Relaxed structures from a DFT study of N on C's site next to interstitial H in SiC (P63mc)

They can include metastable forms and reference structures, such as a clean host or a free molecule. Learned potentials proposed many of the starting structures, and made any amorphous part.

A periodic cell (C79HNSi80, charge +1, net moment 1 μB), relaxed in HSE06:
161
Lattice="-6.1558 10.6622 0 7.6948 -2.6655 -10.0772 -12.3116 -5.3311 0" pbc="T T T"
C -6.158 -5.329 -8.191
C -3.076 -5.327 -8.211
C -7.696 -2.663 -8.19
C -4.62 -2.664 -8.191
C -1.537 -2.665 -8.19
C 1.536 -2.673 -8.189
C 4.619 -2.665 -8.19
C -9.22 0.024 -8.19
C -6.166 0.011 -8.194
C -3.079 0 -8.19
C 0.001 0.003 -8.189
C 3.076 -0.001 -8.189
C -10.773 2.663 -8.21
N -7.669 2.651 -8.218
C -4.632 2.668 -8.194
C -1.544 2.666 -8.19
C 1.542 2.674 -8.189
C -6.169 5.307 -8.191
C -3.08 5.33 -8.19
C 0 5.331 -8.19
Si -4.618 -6.218 -7.564
Si -6.158 -3.554 -7.558
Si -0.005 -3.558 -7.557
Si -3.075 -3.545 -7.559
Si -7.697 -0.892 -7.556
Si -4.614 -0.887 -7.557
Si -1.536 -0.886 -7.557
Si 1.537 -0.891 -7.558
Si 4.615 -0.888 -7.558
Si -9.247 1.793 -7.554
Si -6.135 1.765 -7.56
Si -3.078 1.774 -7.557
Si 0 1.78 -7.558
Si 3.076 1.776 -7.558
Si -7.715 4.448 -7.554
Si -4.615 4.445 -7.556
Si -1.54 4.442 -7.558
Si 1.54 4.45 -7.556
Si -3.077 7.107 -7.558
Si -0.004 7.103 -7.559
H -9.2 3.536 -6.749
C -7.696 -6.22 -5.663
C -9.234 -3.555 -5.663
C -6.156 -3.554 -5.664
C -3.077 -3.553 -5.665
C -10.771 -0.888 -5.663
C -7.694 -0.892 -5.664
C -4.618 -0.887 -5.665
C -1.539 -0.888 -5.663
C 1.538 -0.889 -5.663
C -12.311 1.777 -5.664
C -9.222 1.777 -5.662
C -6.166 1.783 -5.681
C -3.08 1.777 -5.665
C -0.001 1.778 -5.664
C -10.775 4.445 -5.659
C -7.688 4.434 -5.662
C -4.613 4.443 -5.665
C -1.538 4.443 -5.664
C -6.156 7.107 -5.663
C -3.077 7.108 -5.664
Si -6.165 -5.326 -5.037
Si -7.695 -2.67 -5.039
Si -4.618 -2.665 -5.04
Si -1.538 -2.663 -5.039
Si -9.231 -0.016 -5.036
Si -6.157 -0.005 -5.041
Si -3.077 0 -5.039
Si 0.001 0.001 -5.039
Si 3.076 -0.001 -5.042
Si -10.782 2.665 -5.03
Si -7.686 2.661 -5.014
Si -4.613 2.669 -5.041
Si -1.539 2.666 -5.041
Si 1.538 2.663 -5.04
Si -9.238 5.341 -5.03
Si -6.14 5.337 -5.035
Si -3.073 5.333 -5.039
Si 0 5.33 -5.039
Si -4.614 7.998 -5.04
Si -1.541 7.997 -5.04
C -4.616 -2.665 -3.151
C -12.311 0 -3.151
C -9.232 0.002 -3.151
C -6.156 0.002 -3.154
C -3.078 0 -3.152
C -4.62 2.664 -3.155
C -1.54 2.666 -3.153
C -3.078 5.331 -3.151
C -7.695 7.997 -3.152
C -9.233 -5.331 -3.148
C -10.773 -2.667 -3.147
C -7.694 -2.667 -3.149
C 0.002 0.001 -3.147
C -13.851 2.665 -3.148
C -10.771 2.664 -3.149
C -7.692 2.665 -3.142
C -12.312 5.331 -3.146
C -9.231 5.331 -3.149
C -6.156 5.331 -3.15
C -4.615 7.997 -3.149
Si -10.771 -4.444 -2.522
Si -7.696 -4.443 -2.522
Si -12.314 -1.777 -2.523
Si -9.233 -1.777 -2.522
Si -6.155 -1.777 -2.521
Si -3.077 -1.776 -2.52
Si -13.851 0.887 -2.521
Si -10.773 0.886 -2.519
Si -7.693 0.886 -2.515
Si -4.616 0.888 -2.52
Si -1.54 0.89 -2.523
Si -15.389 3.555 -2.523
Si -12.311 3.553 -2.52
Si -9.234 3.555 -2.516
Si -6.152 3.555 -2.515
Si -3.078 3.554 -2.522
Si -10.772 6.222 -2.52
Si -7.693 6.222 -2.518
Si -4.615 6.22 -2.519
Si -6.156 8.884 -2.523
C -10.765 -4.446 -0.609
C -12.314 -1.777 -0.628
C -9.232 -1.775 -0.629
C -6.157 -1.778 -0.625
C -13.851 0.888 -0.625
C -10.772 0.888 -0.625
C -7.694 0.889 -0.623
C -4.617 0.888 -0.625
C -1.54 0.89 -0.629
C -15.388 3.558 -0.613
C -12.31 3.553 -0.625
C -9.233 3.554 -0.624
C -6.154 3.556 -0.623
C -3.08 3.554 -0.627
C -13.853 6.217 -0.613
C -10.773 6.22 -0.625
C -7.695 6.22 -0.624
C -4.616 6.223 -0.623
C -9.234 8.885 -0.625
C -6.156 8.883 -0.629
Si -10.773 -2.655 -0.016
Si -7.696 -2.661 -0.005
Si -12.311 0 -0.004
Si -9.232 0.003 -0.002
Si -6.155 0 -0.001
Si -3.079 0 -0.003
Si -0.009 -0.005 -0.016
Si -13.845 2.661 -0.008
Si -10.77 2.664 -0.002
Si -7.693 2.667 0
Si -4.617 2.665 0
Si -1.542 2.666 -0.004
Si -15.383 5.327 -0.036
Si -12.305 5.328 -0.008
Si -9.233 5.331 -0.002
Si -6.156 5.333 -0.001
Si -3.079 5.33 -0.002
Si -10.772 7.998 -0.002
Si -7.697 7.996 -0.003
Si -4.622 7.997 -0.005

A periodic cell (C79HNSi80, charge +2), relaxed in HSE06:
161
Lattice="-6.1558 10.6622 0 7.6948 -2.6655 -10.0772 -12.3116 -5.3311 0" pbc="T T T"
Si 1.542 2.664 -10.075
Si 0 5.331 -10.074
C -6.139 -5.313 -8.186
C -3.087 -5.309 -8.193
C -7.675 -2.659 -8.192
N -4.617 -2.654 -8.206
C -1.547 -2.652 -8.209
C 1.532 -2.664 -8.189
C 4.619 -2.658 -8.188
C -9.234 0.001 -8.19
C -6.154 -0.012 -8.197
C -3.084 -0.015 -8.193
C 0 0 -8.188
C 3.081 0.002 -8.188
C -10.772 2.666 -8.189
C -7.698 2.667 -8.192
C -4.615 2.667 -8.192
C -1.539 2.661 -8.19
C 1.546 2.666 -8.187
C -6.156 5.332 -8.191
C -3.076 5.334 -8.19
C 0 5.331 -8.188
Si -4.614 -6.23 -7.564
Si -6.175 -3.557 -7.559
Si 0.001 -3.558 -7.563
Si -3.057 -3.533 -7.635
Si -7.703 -0.882 -7.557
Si -4.621 -0.854 -7.564
Si -1.533 -0.881 -7.561
Si 1.54 -0.888 -7.557
Si 4.615 -0.885 -7.556
Si -9.235 1.774 -7.559
Si -6.152 1.784 -7.562
Si -3.078 1.782 -7.557
Si 0.003 1.778 -7.557
Si 3.079 1.774 -7.556
Si -7.687 4.444 -7.571
Si -4.611 4.445 -7.559
Si -1.539 4.442 -7.557
Si 1.537 4.442 -7.557
Si -3.079 7.11 -7.558
Si -0.003 7.106 -7.558
H -3.96 -4.269 -5.755
C -7.688 -6.215 -5.663
C -9.232 -3.555 -5.663
C -6.136 -3.536 -5.676
C -3.144 -3.51 -5.736
C -10.776 -0.892 -5.662
C -7.698 -0.885 -5.665
C -4.627 -0.861 -5.686
C -1.555 -0.914 -5.666
C 1.538 -0.891 -5.663
C -12.316 1.775 -5.662
C -9.234 1.774 -5.663
C -6.151 1.78 -5.669
C -3.074 1.778 -5.665
C -0.004 1.768 -5.663
C -10.758 4.437 -5.655
C -7.665 4.426 -5.672
C -4.609 4.442 -5.664
C -1.538 4.441 -5.663
C -6.173 7.099 -5.667
C -3.082 7.109 -5.664
Si -6.16 -5.334 -5.029
Si -7.707 -2.658 -5.04
Si -1.517 -2.669 -5.014
Si -4.675 -2.568 -5.004
Si -9.242 -0.004 -5.038
Si -6.174 0.017 -5.04
Si -3.073 0.012 -5.037
Si 0 -0.007 -5.037
Si 3.076 0 -5.037
Si -10.779 2.64 -5.033
Si -7.687 2.639 -5.036
Si -4.611 2.668 -5.037
Si -1.535 2.667 -5.038
Si 1.534 2.662 -5.039
Si -9.175 5.158 -4.963
Si -6.133 5.326 -5.031
Si -3.072 5.332 -5.038
Si -0.002 5.327 -5.041
Si -4.617 7.997 -5.038
Si -1.542 7.996 -5.038
C -9.235 -5.332 -3.151
C -7.692 -2.666 -3.155
C -6.155 0.001 -3.155
C -3.08 0 -3.153
C -0.005 -0.005 -3.151
C -7.693 2.664 -3.151
C -4.615 2.665 -3.15
C -12.31 5.335 -3.152
C -7.707 7.986 -3.151
C -4.621 7.994 -3.151
C -10.776 -2.667 -3.147
C -4.617 -2.657 -3.148
C -12.313 0 -3.147
C -9.235 -0.001 -3.147
C -13.852 2.666 -3.148
C -10.773 2.663 -3.145
C -1.538 2.666 -3.147
C -9.226 5.329 -3.135
C -6.152 5.328 -3.148
C -3.076 5.332 -3.147
Si -10.775 -4.445 -2.522
Si -7.7 -4.442 -2.519
Si -12.313 -1.776 -2.523
Si -9.235 -1.78 -2.525
Si -6.166 -1.77 -2.512
Si -3.078 -1.768 -2.51
Si -13.851 0.889 -2.523
Si -10.777 0.883 -2.522
Si -7.694 0.887 -2.521
Si -4.617 0.891 -2.518
Si -1.539 0.89 -2.519
Si -9.232 3.533 -2.503
Si -15.393 3.554 -2.521
Si -12.315 3.554 -2.52
Si -6.151 3.551 -2.515
Si -3.077 3.554 -2.519
Si -10.78 6.223 -2.518
Si -7.679 6.216 -2.504
Si -4.613 6.219 -2.517
Si -6.155 8.885 -2.519
C -10.775 -4.443 -0.625
C -12.312 -1.769 -0.609
C -9.232 -1.778 -0.629
C -6.156 -1.776 -0.624
C -13.849 0.89 -0.612
C -10.778 0.887 -0.611
C -7.692 0.891 -0.628
C -4.617 0.889 -0.624
C -1.539 0.891 -0.623
C -15.393 3.554 -0.626
C -12.312 3.557 -0.626
C -9.233 3.552 -0.619
C -6.155 3.554 -0.623
C -3.078 3.554 -0.623
C -13.851 6.22 -0.626
C -10.77 6.222 -0.63
C -7.693 6.219 -0.62
C -4.616 6.22 -0.623
C -9.232 8.887 -0.623
C -6.159 8.884 -0.626
Si -10.767 -2.669 -0.017
Si -7.692 -2.667 -0.006
Si -12.317 0.006 -0.046
Si -9.223 0 -0.024
Si -6.154 0.001 -0.002
Si -3.079 0.003 0
Si -0.002 -0.002 -0.005
Si -13.854 2.675 -0.012
Si -10.775 2.673 -0.008
Si -7.69 2.666 0.001
Si -4.618 2.664 -0.001
Si -1.544 2.664 -0.007
Si -15.39 5.331 -0.007
Si -12.311 5.336 -0.005
Si -9.232 5.333 0.001
Si -3.084 5.329 -0.008
Si -10.771 8 0
Si -4.62 7.997 -0.003

A periodic cell (C79HNSi80, charge +2), relaxed in HSE06:
161
Lattice="-6.1558 10.6622 0 7.6948 -2.6655 -10.0772 -12.3116 -5.3311 0" pbc="T T T"
C -6.164 -5.326 -8.21
C -3.071 -5.344 -8.205
C -7.691 -2.667 -8.195
C -4.615 -2.666 -8.197
C -1.533 -2.667 -8.198
C 1.542 -2.674 -8.197
C 4.625 -2.668 -8.197
C -9.218 0.012 -8.197
C -6.166 0.013 -8.198
C -3.076 -0.001 -8.197
C 0.005 0 -8.197
C 3.082 -0.005 -8.195
C -10.754 2.666 -8.204
N -7.695 2.667 -8.193
C -4.635 2.667 -8.198
C -1.542 2.663 -8.197
C 1.546 2.668 -8.195
C -6.16 5.311 -8.2
C -3.076 5.328 -8.196
C 0.005 5.327 -8.196
Si -4.638 -6.207 -7.642
Si -6.153 -3.553 -7.57
Si 0.003 -3.554 -7.564
Si -3.069 -3.543 -7.574
Si -7.69 -0.898 -7.562
Si -4.61 -0.885 -7.564
Si -1.531 -0.885 -7.565
Si 1.542 -0.892 -7.565
Si 4.617 -0.894 -7.571
Si -9.249 1.762 -7.566
Si -6.137 1.766 -7.56
Si -3.077 1.772 -7.563
Si 0.003 1.776 -7.564
Si 3.081 1.772 -7.564
Si -4.608 4.443 -7.562
Si -1.538 4.437 -7.565
Si 1.54 4.44 -7.563
Si -7.69 4.465 -7.566
Si -3.075 7.104 -7.565
Si -0.002 7.096 -7.573
H -9.771 3.867 -5.788
C -7.665 -6.23 -5.67
C -9.224 -3.561 -5.669
C -6.133 -3.575 -5.671
C -3.068 -3.519 -5.677
C -10.767 -0.893 -5.669
C -7.686 -0.9 -5.671
C -4.616 -0.883 -5.672
C -1.529 -0.88 -5.671
C 1.551 -0.892 -5.669
C -12.334 1.751 -5.675
C -9.233 1.781 -5.678
C -6.171 1.785 -5.685
C -3.081 1.775 -5.672
C 0.005 1.777 -5.67
C -10.733 4.419 -5.716
C -7.702 4.441 -5.678
C -4.614 4.441 -5.672
C -1.541 4.432 -5.672
C -6.152 7.107 -5.67
C -3.077 7.104 -5.67
Si -9.224 -5.335 -5.046
Si -6.168 -5.325 -5.017
Si -7.689 -2.679 -5.043
Si -4.615 -2.65 -5.04
Si -1.518 -2.643 -5.042
Si -9.225 -0.023 -5.044
Si -6.155 -0.004 -5.045
Si -3.072 0.002 -5.044
Si 0.012 0.003 -5.045
Si -10.828 2.551 -5
Si -7.687 2.662 -5.023
Si -4.612 2.668 -5.046
Si -1.538 2.658 -5.046
Si 1.545 2.657 -5.045
Si -6.136 5.335 -5.043
Si -3.073 5.328 -5.044
Si -0.007 5.301 -5.042
Si -9.165 5.438 -5
Si -4.61 7.996 -5.044
Si -1.55 7.987 -5.039
C -9.224 -5.336 -3.154
C -10.766 -2.671 -3.153
C -7.686 -2.673 -3.154
C -4.611 -2.664 -3.156
C -12.309 -0.007 -3.156
C -9.228 -0.002 -3.16
C -6.153 0.002 -3.161
C -3.074 -0.001 -3.158
C 0.009 -0.001 -3.153
C -13.849 2.661 -3.151
C -10.773 2.657 -3.151
C -7.692 2.665 -3.154
C -4.618 2.662 -3.162
C -1.537 2.661 -3.158
C -12.296 5.322 -3.151
C -9.229 5.337 -3.15
C -6.154 5.329 -3.159
C -3.075 5.327 -3.158
C -7.689 7.998 -3.156
C -4.611 7.995 -3.153
Si -10.765 -4.447 -2.529
Si -7.693 -4.446 -2.525
Si -12.31 -1.785 -2.529
Si -9.228 -1.781 -2.53
Si -6.15 -1.775 -2.525
Si -3.071 -1.774 -2.524
Si -13.85 0.88 -2.524
Si -10.77 0.869 -2.517
Si -7.689 0.884 -2.522
Si -4.612 0.887 -2.526
Si -1.535 0.886 -2.53
Si -12.315 3.544 -2.516
Si -15.388 3.552 -2.524
Si -9.226 3.55 -2.523
Si -6.148 3.553 -2.521
Si -3.077 3.55 -2.531
Si -10.768 6.23 -2.516
Si -7.678 6.227 -2.515
Si -4.611 6.217 -2.526
Si -6.149 8.885 -2.527
C -10.762 -4.448 -0.614
C -12.309 -1.78 -0.633
C -9.227 -1.777 -0.635
C -6.152 -1.779 -0.632
C -13.848 0.886 -0.63
C -10.769 0.885 -0.629
C -7.69 0.888 -0.632
C -4.613 0.886 -0.632
C -1.534 0.886 -0.633
C -15.386 3.558 -0.612
C -12.308 3.55 -0.629
C -9.232 3.553 -0.636
C -6.152 3.553 -0.631
C -3.079 3.553 -0.636
C -13.85 6.213 -0.615
C -10.771 6.218 -0.628
C -7.691 6.217 -0.628
C -4.613 6.218 -0.63
C -9.23 8.882 -0.631
C -6.152 8.88 -0.632
Si -10.766 -2.658 -0.025
Si -7.689 -2.66 -0.015
Si -12.309 -0.002 -0.011
Si -9.226 0.002 -0.01
Si -6.151 -0.001 -0.009
Si -3.076 -0.003 -0.012
Si -0.003 -0.009 -0.025
Si -13.843 2.659 -0.011
Si -10.766 2.662 -0.008
Si -7.689 2.665 -0.008
Si -4.614 2.662 -0.009
Si -1.543 2.666 -0.026
Si -15.386 5.328 -0.037
Si -12.302 5.325 -0.01
Si -9.23 5.328 -0.007
Si -6.151 5.328 -0.006
Si -3.076 5.327 -0.01
Si -10.768 7.997 -0.007
Si -7.694 7.993 -0.009
Si -4.619 7.99 -0.013

A periodic cell (C79HNSi80), relaxed in HSE06:
161
Lattice="-6.1558 10.6622 0 7.6948 -2.6655 -10.0772 -12.3116 -5.3311 0" pbc="T T T"
Si -0.01 -5.336 -10.062
Si -1.538 -2.667 -10.076
Si 1.536 -2.67 -10.074
Si -9.236 0.012 -10.061
Si 0.003 0.001 -10.075
Si 3.077 0 -10.074
Si 6.154 0.001 -10.073
Si 1.542 2.672 -10.073
Si 4.615 2.667 -10.074
Si -3.081 5.331 -10.076
N -7.607 2.616 -8.266
C -6.155 -5.331 -8.186
C -3.09 -5.292 -8.226
C -7.698 -2.656 -8.186
C -4.624 -2.658 -8.19
C -1.538 -2.661 -8.188
C 1.525 -2.679 -8.185
C 4.605 -2.665 -8.19
C -6.159 0.004 -8.194
C -3.077 -0.001 -8.189
C 0.003 0.006 -8.187
C 3.074 -0.001 -8.186
C -9.218 0.068 -8.175
C -10.813 2.657 -8.227
C -4.62 2.665 -8.194
C -1.541 2.665 -8.188
C 1.545 2.684 -8.185
C -6.204 5.283 -8.175
C -3.088 5.327 -8.187
C -0.005 5.328 -8.189
Si -4.591 -6.234 -7.562
Si -6.159 -3.556 -7.559
Si -0.018 -3.582 -7.556
Si -3.08 -3.542 -7.567
Si -7.707 -0.874 -7.557
Si -4.616 -0.889 -7.558
Si -1.534 -0.887 -7.556
Si 1.535 -0.895 -7.557
Si 4.619 -0.887 -7.559
Si -6.127 1.76 -7.574
Si -3.075 1.774 -7.558
Si 0.005 1.786 -7.557
Si 3.077 1.78 -7.558
Si -4.636 4.444 -7.556
Si -1.543 4.442 -7.558
Si 1.553 4.472 -7.556
Si -3.085 7.106 -7.558
Si -0.012 7.104 -7.568
Si -9.237 1.909 -7.515
Si -7.81 4.38 -7.515
H -9.117 3.488 -6.992
C -7.695 -6.22 -5.662
C -9.233 -3.555 -5.662
C -6.155 -3.556 -5.663
C -3.078 -3.554 -5.668
C -10.771 -0.889 -5.659
C -7.693 -0.894 -5.662
C -4.618 -0.888 -5.665
C -1.538 -0.888 -5.661
C 1.539 -0.889 -5.662
C -12.311 1.777 -5.669
C -6.166 1.782 -5.687
C -3.08 1.777 -5.665
C 0 1.777 -5.662
C -10.774 4.443 -5.662
C -4.612 4.443 -5.661
C -1.537 4.443 -5.663
C -6.155 7.107 -5.66
C -3.078 7.107 -5.663
C -9.222 1.753 -5.634
C -7.668 4.445 -5.633
Si -6.154 -5.333 -5.041
Si -7.692 -2.67 -5.041
Si -4.617 -2.667 -5.041
Si -1.539 -2.667 -5.041
Si -9.231 -0.014 -5.028
Si -6.159 -0.003 -5.044
Si -3.078 -0.001 -5.04
Si 0.001 0.001 -5.038
Si 3.079 -0.001 -5.042
Si -10.769 2.663 -5.039
Si -7.695 2.666 -5.015
Si -4.617 2.669 -5.044
Si -1.539 2.667 -5.042
Si 1.539 2.664 -5.039
Si -9.23 5.33 -5.038
Si -6.142 5.336 -5.026
Si -3.075 5.331 -5.039
Si 0.002 5.332 -5.042
Si -4.616 7.996 -5.041
Si -1.537 7.996 -5.043
C -7.693 -2.668 -3.151
C -4.617 -2.666 -3.15
C -12.31 0 -3.152
C -6.156 0.001 -3.153
C -3.079 -0.001 -3.152
C -13.849 2.664 -3.151
C -4.62 2.664 -3.154
C -1.541 2.666 -3.155
C -7.695 7.996 -3.151
C -4.615 7.997 -3.151
C -9.231 -5.332 -3.149
C -10.772 -2.669 -3.146
C -9.231 -0.007 -3.141
C 0.002 0.001 -3.146
C -10.77 2.663 -3.149
C -7.688 2.663 -3.136
C -12.31 5.33 -3.149
C -9.231 5.331 -3.148
C -6.148 5.334 -3.138
C -3.077 5.332 -3.149
Si -10.769 -4.446 -2.515
Si -7.691 -4.443 -2.523
Si -12.315 -1.777 -2.523
Si -9.231 -1.78 -2.516
Si -6.157 -1.779 -2.518
Si -3.078 -1.777 -2.519
Si -13.849 0.886 -2.521
Si -10.771 0.885 -2.518
Si -7.694 0.885 -2.512
Si -4.618 0.888 -2.519
Si -1.542 0.891 -2.523
Si -15.388 3.552 -2.524
Si -12.309 3.552 -2.522
Si -9.232 3.553 -2.517
Si -6.152 3.557 -2.511
Si -3.079 3.554 -2.52
Si -10.77 6.22 -2.521
Si -7.692 6.22 -2.517
Si -4.613 6.224 -2.51
Si -6.156 8.883 -2.521
C -10.761 -4.45 -0.603
C -12.317 -1.777 -0.633
C -9.231 -1.778 -0.627
C -6.163 -1.782 -0.62
C -13.85 0.887 -0.626
C -10.772 0.886 -0.623
C -7.694 0.888 -0.62
C -4.621 0.888 -0.624
C -1.544 0.893 -0.633
C -15.385 3.553 -0.623
C -12.309 3.552 -0.626
C -9.232 3.554 -0.623
C -6.153 3.558 -0.618
C -3.081 3.555 -0.624
C -13.846 6.216 -0.622
C -10.77 6.22 -0.625
C -7.694 6.22 -0.623
C -4.614 6.23 -0.615
C -9.236 8.885 -0.624
C -6.157 8.882 -0.631
Si -10.774 -2.652 -0.01
Si -12.312 -0.002 -0.002
Si -3.081 0.001 -0.001
Si -0.014 -0.007 -0.011
Si -13.845 2.659 -0.007
Si -10.769 2.662 -0.001
Si -15.368 5.319 -0.036
Si -12.303 5.328 -0.007
Si -9.231 5.331 0
Si -7.696 7.997 0
